Relaxed structures from a DFT study of the hcp Ti(0001) / CsCl-type RuAl(110) junction

They can include metastable forms and reference structures, such as a clean host or a free molecule. Learned potentials proposed many of the starting structures, and made any amorphous part.

The stack (30 Al, 30 Ru and 50 Ti atoms), relaxed in r2SCAN under constraints:
110
Lattice="5.1258 0 0 0 14.6462 0 0 0 34" pbc="T T F"
Ti 1.699 0 6.5
Ti 4.262 1.465 6.5
Ti 1.699 2.929 6.5
Ti 4.262 4.394 6.5
Ti 1.699 5.858 6.5
Ti 4.262 7.323 6.5
Ti 1.699 8.788 6.5
Ti 4.262 10.252 6.5
Ti 1.699 11.717 6.5
Ti 4.262 13.182 6.5
Ti 0.009 0 8.814
Ti 2.572 1.465 8.814
Ti 0.009 2.929 8.814
Ti 2.572 4.394 8.814
Ti 0.009 5.858 8.814
Ti 2.572 7.323 8.814
Ti 0.009 8.788 8.814
Ti 2.572 10.252 8.814
Ti 0.009 11.717 8.814
Ti 2.572 13.182 8.814
Ti 1.714 0.003 11.143
Ti 1.687 5.875 11.15
Ti 4.285 10.266 11.145
Ti 4.248 1.469 11.151
Ti 1.679 2.918 11.175
Ti 4.257 4.393 11.154
Ti 4.234 7.323 11.161
Ti 1.709 8.766 11.161
Ti 1.69 11.712 11.153
Ti 4.272 13.161 11.169
Ti 0.039 0.051 13.443
Ti 2.576 1.445 13.481
Ti 5.069 2.938 13.47
Ti 2.516 4.413 13.463
Ti 0.008 5.863 13.468
Ti 2.564 7.308 13.546
Ti 0.011 8.787 13.465
Ti 2.628 10.245 13.45
Ti 0.071 11.699 13.539
Ti 2.592 13.184 13.456
Ti 1.559 2.8 15.748
Ti 1.632 5.85 15.741
Ti 4.275 10.2 15.727
Ti 4.402 13.259 15.734
Ti 4.207 1.487 15.791
Ti 4.069 4.4 15.764
Ti 4.28 7.271 15.821
Ti 1.641 8.843 15.813
Ti 1.893 11.712 15.799
Ti 1.724 14.555 15.774
Ru 0.385 0.749 17.793
Ru 2.242 3.27 17.914
Ru 3.865 5.649 17.859
Ru 0.384 8.051 17.884
Ru 2.022 10.45 17.879
Ru 3.633 12.853 17.904
Al 2.938 0.737 18.194
Al 4.783 3.174 18.168
Al 2.945 8.052 18.183
Al 1.093 12.937 18.17
Al 1.266 5.623 18.326
Al 4.623 10.5 18.316
Al 1.26 1.952 20.157
Ru 3.821 1.953 20.188
Ru 0.399 4.377 20.229
Al 2.976 4.411 20.207
Al 4.676 6.831 20.192
Ru 2.112 6.858 20.248
Al 1.212 9.283 20.193
Ru 3.778 9.255 20.242
Ru 0.36 11.738 20.231
Al 2.91 11.704 20.2
Ru 2.064 14.161 20.19
Al 4.623 14.162 20.156
Ru 0.381 0.734 22.3
Al 2.944 0.734 22.321
Ru 2.098 3.17 22.308
Al 4.657 3.164 22.339
Al 1.243 5.613 22.345
Ru 3.808 5.614 22.318
Ru 0.382 8.057 22.318
Ru 2.081 10.501 22.318
Al 4.646 10.5 22.342
Al 1.228 12.949 22.34
Ru 3.788 12.943 22.308
Al 2.945 8.058 22.363
Al 1.235 1.954 24.427
Ru 3.798 1.954 24.427
Ru 0.381 4.395 24.427
Al 2.944 4.395 24.427
Ru 2.09 6.836 24.427
Al 4.653 6.836 24.427
Al 1.235 9.277 24.427
Ru 3.798 9.277 24.427
Ru 0.381 11.718 24.427
Al 2.944 11.718 24.427
Ru 2.09 14.159 24.427
Al 4.653 14.159 24.427
Ru 0.381 0.734 26.541
Al 2.944 0.734 26.541
Ru 2.09 3.175 26.541
Al 4.653 3.175 26.541
Al 1.235 5.616 26.541
Ru 3.798 5.616 26.541
Ru 0.381 8.057 26.541
Al 2.944 8.057 26.541
Ru 2.09 10.498 26.541
Al 4.653 10.498 26.541
Al 1.235 12.939 26.541
Ru 3.798 12.939 26.541

The stack (30 Al, 30 Ru and 50 Ti atoms), relaxed in r2SCAN under constraints:
110
Lattice="5.1258 0 0 0 14.6462 0 0 0 34" pbc="T T F"
Ti 1.699 0 6.5
Ti 4.262 1.465 6.5
Ti 1.699 2.929 6.5
Ti 4.262 4.394 6.5
Ti 1.699 5.858 6.5
Ti 4.262 7.323 6.5
Ti 1.699 8.788 6.5
Ti 4.262 10.252 6.5
Ti 1.699 11.717 6.5
Ti 4.262 13.182 6.5
Ti 0.009 0 8.814
Ti 2.572 1.465 8.814
Ti 0.009 2.929 8.814
Ti 2.572 4.394 8.814
Ti 0.009 5.858 8.814
Ti 2.572 7.323 8.814
Ti 0.009 8.788 8.814
Ti 2.572 10.252 8.814
Ti 0.009 11.717 8.814
Ti 2.572 13.182 8.814
Ti 4.278 1.445 11.161
Ti 1.69 2.956 11.178
Ti 4.197 4.39 11.175
Ti 1.706 5.83 11.177
Ti 4.26 7.358 11.168
Ti 1.656 8.79 11.173
Ti 4.27 10.234 11.174
Ti 1.713 11.715 11.156
Ti 4.257 13.19 11.168
Ti 1.679 14.619 11.167
Ti 2.549 1.419 13.449
Ti 0.009 0.012 13.517
Ti 5.095 2.938 13.471
Ti 5.085 5.882 13.461
Ti 2.557 7.333 13.48
Ti 2.575 10.249 13.487
Ti 0.055 11.718 13.483
Ti 2.61 13.157 13.499
Ti 2.507 4.411 13.597
Ti 0.007 8.796 13.591
Ti 0.859 1.58 15.8
Ti 3.299 2.85 15.789
Ti 0.659 4.4 15.845
Ti 3.443 5.949 15.771
Ti 0.955 10.285 15.782
Ti 3.637 11.717 15.803
Ti 1.023 13.335 15.815
Ti 3.495 14.635 15.822
Ti 0.948 7.261 15.857
Ti 3.418 8.85 15.874
Ru 2.201 0.7 17.834
Ru 0.568 5.651 17.931
Ru 2.205 8.048 17.933
Ru 3.855 10.454 17.901
Ru 4.089 3.242 17.951
Ru 0.35 12.819 17.966
Al 4.779 0.711 18.228
Al 1.501 3.165 18.208
Al 4.768 8.045 18.227
Al 2.934 12.927 18.214
Al 3.095 5.596 18.355
Al 1.327 10.468 18.369
Ru 0.529 1.936 20.228
Al 3.094 1.934 20.2
Al 4.807 4.393 20.242
Al 1.378 6.813 20.237
Al 3.04 9.266 20.235
Al 1.333 14.146 20.204
Ru 3.898 14.145 20.227
Ru 2.232 4.358 20.274
Ru 3.937 6.842 20.285
Ru 0.478 9.239 20.292
Ru 2.192 11.719 20.272
Al 4.74 11.686 20.255
Ru 2.21 0.718 22.344
Al 4.774 0.718 22.362
Al 1.362 3.147 22.381
Ru 3.929 3.154 22.351
Ru 0.509 5.596 22.361
Al 3.071 5.597 22.385
Ru 2.209 8.04 22.362
Al 4.771 8.038 22.406
Al 1.347 10.484 22.388
Ru 3.907 10.482 22.362
Ru 0.493 12.928 22.351
Al 3.06 12.934 22.38
Ru 0.501 1.937 24.47
Al 3.064 1.937 24.47
Ru 2.21 4.378 24.47
Al 4.773 4.378 24.47
Al 1.356 6.819 24.47
Ru 3.918 6.819 24.47
Ru 0.501 9.26 24.47
Al 3.064 9.26 24.47
Ru 2.21 11.701 24.47
Al 4.773 11.701 24.47
Al 1.356 14.142 24.47
Ru 3.918 14.142 24.47
Ru 2.21 0.717 26.584
Al 4.773 0.717 26.584
Al 1.356 3.158 26.584
Ru 3.918 3.158 26.584
Ru 0.501 5.599 26.584
Al 3.064 5.599 26.584
Ru 2.21 8.04 26.584
Al 4.773 8.04 26.584
Al 1.356 10.481 26.584
Ru 3.918 10.481 26.584
Ru 0.501 12.922 26.584
Al 3.064 12.922 26.584

The stack (30 Al, 30 Ru and 51 Ti atoms), relaxed in r2SCAN under constraints:
111
Lattice="5.1258 0 0 0 14.6462 0 0 0 34" pbc="T T F"
Ti 1.699 0 6.5
Ti 4.262 1.465 6.5
Ti 1.699 2.929 6.5
Ti 4.262 4.394 6.5
Ti 1.699 5.858 6.5
Ti 4.262 7.323 6.5
Ti 1.699 8.788 6.5
Ti 4.262 10.252 6.5
Ti 1.699 11.717 6.5
Ti 4.262 13.182 6.5
Ti 0.009 0 8.814
Ti 2.572 1.465 8.814
Ti 0.009 2.929 8.814
Ti 2.572 4.394 8.814
Ti 0.009 5.858 8.814
Ti 2.572 7.323 8.814
Ti 0.009 8.788 8.814
Ti 2.572 10.252 8.814
Ti 0.009 11.717 8.814
Ti 2.572 13.182 8.814
Ti 4.291 4.433 11.134
Ti 1.696 5.87 11.108
Ti 1.7 8.786 11.126
Ti 4.279 10.211 11.149
Ti 1.679 0.003 11.197
Ti 4.187 1.477 11.174
Ti 1.691 2.922 11.241
Ti 4.304 7.311 11.18
Ti 1.677 11.705 11.182
Ti 4.209 13.13 11.17
Ti 2.721 4.587 13.388
Ti 2.606 7.31 13.424
Ti 2.709 10.152 13.441
Ti 4.993 14.637 13.388
Ti 2.448 1.388 13.536
Ti 4.951 2.865 13.474
Ti 0.169 5.736 13.533
Ti 5.091 11.686 13.492
Ti 2.391 13.198 13.502
Ti 0.164 8.812 13.564
Ti 1.831 3.364 15.588
Ti 0.478 1.42 15.735
Ti 4.344 7.229 15.697
Ti 1.903 11.219 15.725
Ti 3.955 13.082 15.689
Ti 2.004 8.665 15.836
Ti 1.694 5.916 15.922
Ti 4.508 10.264 15.908
Ti 4.332 4.16 15.951
Ti 3.166 1.068 16.175
Ti 1.238 13.564 16.174
Ru 0.347 4.95 17.941
Ru 3.815 2.486 17.991
Ru 2.013 7.314 17.955
Ru 3.619 9.657 17.976
Ru 0.328 12.161 18.004
Ru 2.109 0.011 18.115
Al 1.238 2.475 18.223
Al 2.898 4.885 18.231
Al 1.08 9.758 18.231
Al 2.907 12.167 18.206
Al 4.67 14.623 18.209
Al 4.593 7.322 18.352
Ru 0.358 1.224 20.233
Al 4.623 3.667 20.248
Ru 2.03 10.975 20.248
Al 4.584 10.975 20.244
Ru 3.752 13.417 20.235
Al 2.933 1.242 20.28
Ru 2.051 3.664 20.256
Al 1.175 6.106 20.259
Ru 3.736 6.083 20.281
Al 2.876 8.528 20.275
Ru 0.321 8.554 20.289
Al 1.181 13.399 20.269
Al 1.193 2.434 22.378
Ru 3.76 2.442 22.379
Ru 0.336 4.879 22.375
Al 2.896 4.875 22.395
Ru 2.035 7.319 22.382
Al 4.599 7.316 22.391
Al 1.188 9.769 22.391
Ru 3.746 9.759 22.378
Ru 0.328 12.199 22.381
Al 2.894 12.203 22.372
Ru 2.045 14.642 22.376
Al 4.608 14.644 22.367
Ru 0.333 1.217 24.482
Al 2.896 1.217 24.482
Ru 2.042 3.658 24.482
Al 4.605 3.658 24.482
Al 1.188 6.099 24.482
Ru 3.751 6.099 24.482
Ru 0.333 8.541 24.482
Al 2.896 8.541 24.482
Ru 2.042 10.982 24.482
Al 4.605 10.982 24.482
Al 1.188 13.423 24.482
Ru 3.751 13.423 24.482
Al 1.188 2.438 26.595
Ru 3.751 2.438 26.595
Ru 0.333 4.879 26.595
Al 2.896 4.879 26.595
Ru 2.042 7.32 26.595
Al 4.605 7.32 26.595
Al 1.188 9.761 26.595
Ru 3.751 9.761 26.595
Ru 0.333 12.202 26.595
Al 2.896 12.202 26.595
Ru 2.042 14.643 26.595
Al 4.605 14.643 26.595

The stack (30 Al, 30 Ru and 50 Ti atoms), relaxed in r2SCAN under constraints:
110
Lattice="5.1258 0 0 0 14.6462 0 0 0 34" pbc="T T F"
Ti 1.699 0 6.5
Ti 4.262 1.465 6.5
Ti 1.699 2.929 6.5
Ti 4.262 4.394 6.5
Ti 1.699 5.858 6.5
Ti 4.262 7.323 6.5
Ti 1.699 8.788 6.5
Ti 4.262 10.252 6.5
Ti 1.699 11.717 6.5
Ti 4.262 13.182 6.5
Ti 0.009 0 8.814
Ti 2.572 1.465 8.814
Ti 0.009 2.929 8.814
Ti 2.572 4.394 8.814
Ti 0.009 5.858 8.814
Ti 2.572 7.323 8.814
Ti 0.009 8.788 8.814
Ti 2.572 10.252 8.814
Ti 0.009 11.717 8.814
Ti 2.572 13.182 8.814
Ti 1.721 8.802 11.146
Ti 4.276 13.183 11.142
Ti 1.685 0.004 11.151
Ti 4.241 1.452 11.177
Ti 1.694 2.929 11.153
Ti 4.247 4.411 11.151
Ti 1.67 5.856 11.164
Ti 4.274 7.302 11.161
Ti 4.254 10.245 11.153
Ti 1.71 11.698 11.168
Ti 2.601 13.232 13.444
Ti 2.5 1.473 13.469
Ti 5.081 2.949 13.462
Ti 2.569 4.394 13.474
Ti 5.122 5.843 13.547
Ti 2.576 7.323 13.465
Ti 0.063 8.778 13.453
Ti 2.635 10.24 13.539
Ti 0.033 11.717 13.456
Ti 0.012 14.622 13.48
Ti 4.116 1.334 15.742
Ti 4.197 4.382 15.745
Ti 1.72 8.743 15.725
Ti 1.836 11.799 15.739
Ti 1.639 0.02 15.793
Ti 1.505 2.93 15.768
Ti 1.716 5.805 15.824
Ti 4.202 7.376 15.815
Ti 4.459 10.248 15.8
Ti 4.283 13.085 15.772
Ru 2.931 13.919 17.793
Ru 4.789 1.794 17.912
Ru 1.285 4.174 17.862
Ru 2.931 6.578 17.885
Ru 4.568 8.973 17.878
Ru 1.053 11.373 17.903
Al 2.204 1.697 18.171
Al 0.364 6.572 18.187
Al 3.638 11.461 18.168
Al 0.36 13.906 18.194
Al 3.811 4.146 18.325
Al 2.041 9.021 18.319
Ru 1.242 0.475 20.188
Al 3.806 0.474 20.158
Al 0.397 2.933 20.207
Ru 2.945 2.9 20.231
Al 2.096 5.354 20.193
Ru 1.197 7.777 20.243
Al 3.758 7.806 20.194
Al 0.331 10.227 20.201
Ru 2.906 10.261 20.231
Al 2.043 12.685 20.156
Ru 4.61 12.682 20.189
Ru 4.657 5.379 20.25
Al 2.077 1.686 22.34
Ru 4.644 1.692 22.308
Ru 1.228 4.136 22.319
Al 3.788 4.134 22.346
Ru 2.928 6.579 22.319
Al 2.066 9.022 22.343
Ru 4.627 9.024 22.319
Ru 1.209 11.465 22.309
Al 3.775 11.472 22.34
Al 0.364 13.902 22.321
Ru 2.927 13.902 22.301
Al 0.366 6.581 22.364
Ru 1.219 0.476 24.428
Al 3.782 0.476 24.428
Al 0.364 2.918 24.428
Ru 2.927 2.918 24.428
Al 2.073 5.359 24.428
Ru 4.636 5.359 24.428
Ru 1.219 7.8 24.428
Al 3.782 7.8 24.428
Al 0.364 10.241 24.428
Ru 2.927 10.241 24.428
Al 2.073 12.682 24.428
Ru 4.636 12.682 24.428
Al 2.073 1.697 26.541
Ru 4.636 1.697 26.541
Ru 1.219 4.138 26.541
Al 3.782 4.138 26.541
Al 0.364 6.579 26.541
Ru 2.927 6.579 26.541
Al 2.073 9.02 26.541
Ru 4.636 9.02 26.541
Ru 1.219 11.461 26.541
Al 3.782 11.461 26.541
Al 0.364 13.902 26.541
Ru 2.927 13.902 26.541

The stack (30 Al, 30 Ru and 52 Ti atoms), relaxed in r2SCAN under constraints:
112
Lattice="5.1258 0 0 0 14.6462 0 0 0 34" pbc="T T F"
Ti 1.699 0 6.5
Ti 4.262 1.465 6.5
Ti 1.699 2.929 6.5
Ti 4.262 4.394 6.5
Ti 1.699 5.858 6.5
Ti 4.262 7.323 6.5
Ti 1.699 8.788 6.5
Ti 4.262 10.252 6.5
Ti 1.699 11.717 6.5
Ti 4.262 13.182 6.5
Ti 0.009 0 8.814
Ti 2.572 1.465 8.814
Ti 0.009 2.929 8.814
Ti 2.572 4.394 8.814
Ti 0.009 5.858 8.814
Ti 2.572 7.323 8.814
Ti 0.009 8.788 8.814
Ti 2.572 10.252 8.814
Ti 0.009 11.717 8.814
Ti 2.572 13.182 8.814
Ti 4.26 10.322 11.128
Ti 4.183 1.485 11.178
Ti 1.607 2.834 11.209
Ti 4.319 4.398 11.183
Ti 1.632 5.941 11.184
Ti 1.829 8.783 11.155
Ti 1.677 11.62 11.193
Ti 4.309 13.162 11.163
Ti 1.694 14.629 11.166
Ti 4.217 7.245 11.268
Ti 2.458 4.382 13.304
Ti 0.175 8.944 13.311
Ti 2.568 13.133 13.307
Ti 0.005 14.632 13.376
Ti 2.54 1.343 13.525
Ti 4.851 2.901 13.531
Ti 2.767 10.133 13.505
Ti 0.035 11.69 13.501
Ti 5.08 5.722 13.595
Ti 2.436 7.25 13.597
Ti 1.379 2.821 15.625
Ti 4.518 7.66 15.624
Ti 3.136 5.561 15.719
Ti 1.26 10.436 15.681
Ti 4.591 0.741 15.798
Ti 3.078 12.541 15.775
Ti 2.079 0.37 16.207
Ti 3.834 3.099 16.247
Ti 3.929 10.155 16.21
Ti 0.451 12.877 16.152
Ti 0.636 5.3 16.267
Ti 1.918 7.969 16.259
Ru 3.025 1.736 18.14
Ru 4.687 11.514 18.121
Al 0.47 1.766 18.247
Ru 4.736 4.205 18.187
Ru 1.29 6.628 18.175
Ru 2.96 9.065 18.163
Ru 1.281 13.948 18.2
Al 2.176 4.166 18.278
Al 3.854 6.643 18.254
Al 0.393 9.084 18.28
Al 2.12 11.501 18.252
Al 3.847 13.945 18.253
Ru 4.719 0.527 20.307
Ru 1.289 2.966 20.318
Ru 3.007 5.412 20.309
Ru 4.698 7.85 20.315
Ru 1.286 10.293 20.315
Ru 2.986 12.732 20.31
Al 2.161 0.538 20.385
Al 3.849 2.958 20.381
Al 0.442 5.412 20.403
Al 2.138 7.851 20.395
Al 3.851 10.301 20.371
Al 0.416 12.718 20.385
Al 3.853 13.954 22.448
Al 0.437 1.744 22.454
Ru 3.001 1.748 22.482
Al 2.145 4.191 22.453
Ru 4.706 4.185 22.478
Ru 1.29 6.631 22.482
Al 3.852 6.627 22.456
Al 0.436 9.072 22.454
Ru 3.001 9.073 22.477
Al 2.139 11.511 22.454
Ru 4.7 11.511 22.481
Ru 1.29 13.951 22.472
Al 2.144 0.526 24.57
Ru 4.707 0.526 24.57
Ru 1.29 2.967 24.57
Al 3.853 2.967 24.57
Al 0.435 5.408 24.57
Ru 2.998 5.408 24.57
Al 2.144 7.849 24.57
Ru 4.707 7.849 24.57
Ru 1.29 10.29 24.57
Al 3.853 10.29 24.57
Al 0.435 12.731 24.57
Ru 2.998 12.731 24.57
Al 0.435 1.747 26.683
Ru 2.998 1.747 26.683
Al 2.144 4.188 26.683
Ru 4.707 4.188 26.683
Ru 1.29 6.629 26.683
Al 3.853 6.629 26.683
Al 0.435 9.07 26.683
Ru 2.998 9.07 26.683
Al 2.144 11.511 26.683
Ru 4.707 11.511 26.683
Ru 1.29 13.952 26.683
Al 3.853 13.952 26.683

The stack (30 Al, 30 Ru and 50 Ti atoms, net moment 15 μB), relaxed in r2SCAN under constraints:
110
Lattice="5.1258 0 0 0 14.6462 0 0 0 34" pbc="T T F"
Ti 1.699 0 6.5
Ti 4.262 1.465 6.5
Ti 1.699 2.929 6.5
Ti 4.262 4.394 6.5
Ti 1.699 5.858 6.5
Ti 4.262 7.323 6.5
Ti 1.699 8.788 6.5
Ti 4.262 10.252 6.5
Ti 1.699 11.717 6.5
Ti 4.262 13.182 6.5
Ti 0.009 0 8.814
Ti 2.572 1.465 8.814
Ti 0.009 2.929 8.814
Ti 2.572 4.394 8.814
Ti 0.009 5.858 8.814
Ti 2.572 7.323 8.814
Ti 0.009 8.788 8.814
Ti 2.572 10.252 8.814
Ti 0.009 11.717 8.814
Ti 2.572 13.182 8.814
Ti 1.715 0.003 11.157
Ti 4.251 1.469 11.167
Ti 1.681 2.919 11.193
Ti 4.258 4.394 11.169
Ti 1.69 5.876 11.166
Ti 4.237 7.324 11.176
Ti 1.711 8.768 11.176
Ti 4.287 10.267 11.16
Ti 1.695 11.714 11.168
Ti 4.275 13.164 11.186
Ti 0.042 0.052 13.463
Ti 2.577 1.445 13.498
Ti 5.071 2.94 13.488
Ti 2.521 4.411 13.482
Ti 0.005 5.863 13.489
Ti 0.016 8.783 13.485
Ti 2.626 10.246 13.471
Ti 2.596 13.184 13.475
Ti 2.569 7.313 13.563
Ti 0.075 11.703 13.556
Ti 4.279 10.203 15.746
Ti 4.207 1.487 15.81
Ti 1.56 2.799 15.769
Ti 4.074 4.4 15.785
Ti 1.636 5.853 15.761
Ti 4.281 7.274 15.845
Ti 1.642 8.846 15.834
Ti 1.896 11.715 15.82
Ti 4.403 13.26 15.755
Ti 1.725 14.553 15.793
Ru 0.379 0.75 17.815
Ru 2.234 3.273 17.936
Ru 3.857 5.65 17.881
Ru 0.379 8.054 17.907
Ru 2.016 10.451 17.901
Ru 3.626 12.855 17.925
Al 2.931 0.74 18.214
Al 4.776 3.174 18.19
Al 2.939 8.053 18.205
Al 1.086 12.938 18.189
Al 1.257 5.625 18.346
Al 4.616 10.502 18.337
Al 1.253 1.953 20.178
Ru 3.814 1.954 20.21
Al 2.969 4.413 20.229
Al 4.669 6.833 20.213
Al 1.206 9.285 20.214
Al 2.903 11.706 20.22
Ru 2.057 14.162 20.211
Al 4.616 14.164 20.177
Ru 0.392 4.379 20.251
Ru 2.105 6.859 20.27
Ru 3.772 9.257 20.263
Ru 0.353 11.74 20.253
Ru 0.374 0.735 22.322
Al 2.937 0.735 22.343
Ru 2.091 3.171 22.329
Ru 3.802 5.616 22.339
Ru 0.375 8.059 22.34
Ru 2.074 10.503 22.339
Ru 3.781 12.944 22.329
Al 4.65 3.166 22.361
Al 1.236 5.614 22.367
Al 2.938 8.06 22.385
Al 4.639 10.502 22.365
Al 1.222 12.951 22.362
Al 1.229 1.956 24.45
Ru 3.791 1.956 24.45
Ru 0.374 4.397 24.45
Al 2.937 4.397 24.45
Ru 2.083 6.838 24.45
Al 4.646 6.838 24.45
Al 1.229 9.279 24.45
Ru 3.791 9.279 24.45
Ru 0.374 11.72 24.45
Al 2.937 11.72 24.45
Ru 2.083 14.161 24.45
Al 4.646 14.161 24.45
Ru 0.374 0.736 26.563
Al 2.937 0.736 26.563
Ru 2.083 3.177 26.563
Al 4.646 3.177 26.563
Al 1.229 5.618 26.563
Ru 3.791 5.618 26.563
Ru 0.374 8.059 26.563
Al 2.937 8.059 26.563
Ru 2.083 10.5 26.563
Al 4.646 10.5 26.563
Al 1.229 12.941 26.563
Ru 3.791 12.941 26.563

One of the parted halves (50 Ti atoms), relaxed in r2SCAN with the first 20 atoms held:
50
Lattice="5.1258 0 0 0 14.6462 0 0 0 34" pbc="T T F"
Ti 1.699 0 6.5
Ti 4.262 1.465 6.5
Ti 1.699 2.929 6.5
Ti 4.262 4.394 6.5
Ti 1.699 5.858 6.5
Ti 4.262 7.323 6.5
Ti 1.699 8.788 6.5
Ti 4.262 10.252 6.5
Ti 1.699 11.717 6.5
Ti 4.262 13.182 6.5
Ti 0.009 0 8.814
Ti 2.572 1.465 8.814
Ti 0.009 2.929 8.814
Ti 2.572 4.394 8.814
Ti 0.009 5.858 8.814
Ti 2.572 7.323 8.814
Ti 0.009 8.788 8.814
Ti 2.572 10.252 8.814
Ti 0.009 11.717 8.814
Ti 2.572 13.182 8.814
Ti 4.256 1.467 11.142
Ti 1.688 2.929 11.142
Ti 4.257 4.389 11.141
Ti 1.694 5.861 11.143
Ti 4.253 7.322 11.141
Ti 1.693 8.787 11.141
Ti 4.253 10.25 11.142
Ti 1.696 11.715 11.142
Ti 4.254 13.183 11.14
Ti 1.694 14.642 11.143
Ti 2.575 1.473 13.516
Ti 0.016 2.927 13.525
Ti 2.579 4.393 13.517
Ti 0.004 5.849 13.512
Ti 2.57 7.336 13.523
Ti 0.03 8.785 13.517
Ti 2.564 10.241 13.524
Ti 0.012 11.732 13.509
Ti 2.587 13.172 13.522
Ti 5.124 14.643 13.512
Ti 1.694 -0.001 15.656
Ti 4.264 1.46 15.674
Ti 1.703 2.93 15.679
Ti 4.263 4.393 15.679
Ti 1.695 5.858 15.665
Ti 4.268 7.322 15.665
Ti 1.7 8.787 15.7
Ti 4.27 10.253 15.654
Ti 1.694 11.715 15.674
Ti 4.269 13.18 15.686

One of the parted halves (50 Ti atoms, net moment 25.4 μB), relaxed in r2SCAN with the first 20 atoms held:
50
Lattice="5.1258 0 0 0 14.6462 0 0 0 34" pbc="T T F"
Ti 1.699 0 6.5
Ti 4.262 1.465 6.5
Ti 1.699 2.929 6.5
Ti 4.262 4.394 6.5
Ti 1.699 5.858 6.5
Ti 4.262 7.323 6.5
Ti 1.699 8.788 6.5
Ti 4.262 10.252 6.5
Ti 1.699 11.717 6.5
Ti 4.262 13.182 6.5
Ti 0.009 0 8.814
Ti 2.572 1.465 8.814
Ti 0.009 2.929 8.814
Ti 2.572 4.394 8.814
Ti 0.009 5.858 8.814
Ti 2.572 7.323 8.814
Ti 0.009 8.788 8.814
Ti 2.572 10.252 8.814
Ti 0.009 11.717 8.814
Ti 2.572 13.182 8.814
Ti 1.696 0 11.161
Ti 4.26 1.466 11.16
Ti 1.695 2.93 11.161
Ti 4.259 4.394 11.161
Ti 1.696 5.859 11.162
Ti 4.259 7.324 11.161
Ti 1.696 8.788 11.161
Ti 4.259 10.253 11.16
Ti 1.696 11.718 11.161
Ti 4.258 13.182 11.161
Ti 2.573 1.468 13.551
Ti 0.013 2.93 13.552
Ti 2.576 4.393 13.552
Ti 0.009 5.856 13.551
Ti 2.573 7.327 13.552
Ti 0.016 8.787 13.551
Ti 2.57 10.249 13.551
Ti 0.011 11.722 13.551
Ti 2.579 13.18 13.553
Ti 0.008 14.644 13.55
Ti 4.259 10.253 15.749
Ti 1.696 -0.001 15.75
Ti 4.26 1.464 15.753
Ti 1.698 2.931 15.756
Ti 4.26 4.392 15.755
Ti 1.697 5.859 15.752
Ti 4.26 7.323 15.752
Ti 1.698 8.787 15.758
Ti 1.697 11.715 15.753
Ti 4.261 13.183 15.758

One of the parted halves (30 Al and 30 Ru atoms), relaxed in r2SCAN with the first 24 atoms held:
60
Lattice="5.1258 0 0 0 14.6462 0 0 0 34" pbc="T T F"
Al 1.229 1.956 24.45
Ru 3.791 1.956 24.45
Ru 0.374 4.397 24.45
Al 2.937 4.397 24.45
Ru 2.083 6.838 24.45
Al 4.646 6.838 24.45
Al 1.229 9.279 24.45
Ru 3.791 9.279 24.45
Ru 0.374 11.72 24.45
Al 2.937 11.72 24.45
Ru 2.083 14.161 24.45
Al 4.646 14.161 24.45
Ru 0.374 0.736 26.563
Al 2.937 0.736 26.563
Ru 2.083 3.177 26.563
Al 4.646 3.177 26.563
Al 1.229 5.618 26.563
Ru 3.791 5.618 26.563
Ru 0.374 8.059 26.563
Al 2.937 8.059 26.563
Ru 2.083 10.5 26.563
Al 4.646 10.5 26.563
Al 1.229 12.941 26.563
Ru 3.791 12.941 26.563
Ru 0.37 0.74 18.14
Ru 2.077 3.179 18.14
Ru 3.787 5.621 18.14
Ru 0.37 8.062 18.14
Ru 2.078 10.504 18.141
Ru 3.786 12.944 18.14
Al 2.933 0.739 18.163
Al 4.64 3.181 18.163
Al 1.224 5.621 18.163
Al 2.933 8.063 18.163
Al 4.641 10.503 18.163
Al 1.223 12.945 18.163
Al 1.225 1.959 20.236
Al 2.933 4.4 20.236
Al 4.642 6.841 20.235
Al 1.224 9.282 20.236
Al 2.933 11.723 20.236
Al 4.642 14.164 20.236
Ru 3.788 1.959 20.256
Ru 0.37 4.4 20.256
Ru 2.079 6.841 20.256
Ru 3.787 9.282 20.256
Ru 0.37 11.723 20.256
Ru 2.079 14.164 20.256
Ru 0.372 0.737 22.346
Ru 2.081 3.178 22.346
Ru 3.79 5.619 22.346
Ru 0.372 8.06 22.346
Ru 2.081 10.501 22.346
Ru 3.789 12.942 22.346
Al 2.935 0.737 22.353
Al 4.644 3.178 22.353
Al 1.227 5.619 22.353
Al 2.935 8.06 22.353
Al 4.644 10.501 22.354
Al 1.227 12.942 22.353
